Relaxed structures: NiAl(110) on C-ended WC(0001) (tungsten carbide structure)

The metal film is strained to fit the substrate, and the learned potential PET-MAD placed it. DFT then relaxed the substrate's upper half and the film's two nearest planes, with the rest of the film rigid.

The substrate's slab alone (33 C and 33 W atoms), relaxed in r2SCAN+rVV10:
66
Lattice="0 5.0345 0 -15.9868 -2.5173 0 0 0 25.5539" pbc="T T F"
W -14.534 -0.001 5.5
W -11.627 -0.001 5.5
W -8.72 -0.001 5.5
W -5.814 -0.001 5.5
W -2.907 0 5.5
W -13.08 2.517 5.5
W -10.174 2.517 5.5
W -7.267 2.517 5.5
W -4.36 2.517 5.5
W -1.453 2.517 5.5
W 0 5.034 5.5
C -13.08 -0.839 6.859
C -10.174 -0.839 6.859
C -7.267 -0.839 6.859
C -14.534 1.678 6.859
C -11.627 1.678 6.859
C -8.72 1.678 6.859
C -5.814 1.678 6.859
C -2.907 1.678 6.859
C 0 1.678 6.859
C -4.36 4.195 6.859
C -1.454 4.195 6.859
W -14.533 0 8.296
W -11.627 0 8.296
W -8.72 0 8.296
W -5.813 0 8.296
W -2.907 0 8.296
W 0 0 8.296
W -13.08 2.517 8.296
W -10.173 2.517 8.296
W -7.267 2.517 8.296
W -4.36 2.517 8.296
W -1.453 2.517 8.296
C -13.08 -0.84 9.665
C -10.173 -0.84 9.665
C -7.267 -0.84 9.665
C -14.533 1.677 9.665
C -11.627 1.677 9.665
C -8.72 1.678 9.665
C -5.813 1.678 9.665
C -2.907 1.677 9.665
C 0 1.677 9.665
C -4.36 4.195 9.665
C -1.453 4.195 9.665
W -14.534 0 11.188
W -11.628 0 11.188
W -8.721 0 11.188
W -5.814 0 11.188
W -2.908 0 11.188
W -0.001 0 11.188
W -13.081 2.517 11.188
W -10.174 2.517 11.188
W -7.268 2.517 11.188
W -4.361 2.517 11.188
W -1.454 2.517 11.188
C -13.082 -0.838 12.275
C -10.176 -0.838 12.275
C -7.269 -0.838 12.275
C -14.536 1.679 12.275
C -11.629 1.679 12.275
C -8.722 1.679 12.275
C -5.816 1.679 12.275
C -2.909 1.679 12.275
C -0.002 1.679 12.275
C -4.362 4.197 12.275
C -1.455 4.197 12.275

The strained film alone (28 Al and 28 Ni atoms), relaxed in r2SCAN+rVV10:
56
Lattice="0 5.0345 0 -15.9868 -2.5173 0 0 0 25.5539" pbc="T T F"
Al -10.94 -1.332 14.522
Al -15.508 0.106 14.522
Al -8.656 0.466 14.522
Al -1.805 0.825 14.522
Al -13.224 1.904 14.522
Al -6.372 2.264 14.522
Al -4.089 4.062 14.522
Ni -15.508 -2.412 14.732
Ni -13.224 -0.613 14.732
Ni -6.372 -0.254 14.732
Ni -10.94 1.185 14.732
Ni -4.089 1.544 14.732
Ni -8.656 2.983 14.732
Ni -1.805 3.342 14.732
Al -14.366 -1.512 16.619
Al -7.514 -1.153 16.619
Ni -9.798 -0.434 16.649
Ni -2.947 -0.074 16.649
Al -12.082 0.286 16.619
Al -5.23 0.645 16.619
Ni -14.366 1.005 16.649
Ni -7.514 1.364 16.649
Ni -0.663 1.724 16.649
Al -9.798 2.084 16.619
Al -2.947 2.443 16.619
Ni -12.082 2.803 16.649
Ni -5.23 3.163 16.649
Al -0.663 4.241 16.619
Ni -15.508 -2.411 18.627
Al -10.94 -1.333 18.627
Ni -13.224 -0.613 18.627
Ni -6.372 -0.254 18.627
Al -15.508 0.106 18.627
Al -8.656 0.465 18.627
Al -1.805 0.825 18.627
Ni -10.94 1.185 18.627
Ni -4.089 1.544 18.627
Al -13.224 1.904 18.627
Al -6.372 2.263 18.627
Ni -8.656 2.983 18.627
Ni -1.805 3.342 18.627
Al -4.089 4.061 18.627
Al -14.366 -1.512 20.647
Al -7.514 -1.153 20.647
Ni -9.798 -0.434 20.647
Ni -2.947 -0.074 20.647
Al -12.082 0.286 20.647
Al -5.23 0.645 20.647
Ni -14.366 1.005 20.647
Ni -7.514 1.364 20.647
Ni -0.663 1.724 20.647
Al -9.798 2.084 20.647
Al -2.947 2.443 20.647
Ni -12.082 2.803 20.647
Ni -5.23 3.162 20.647
Al -0.663 4.241 20.647
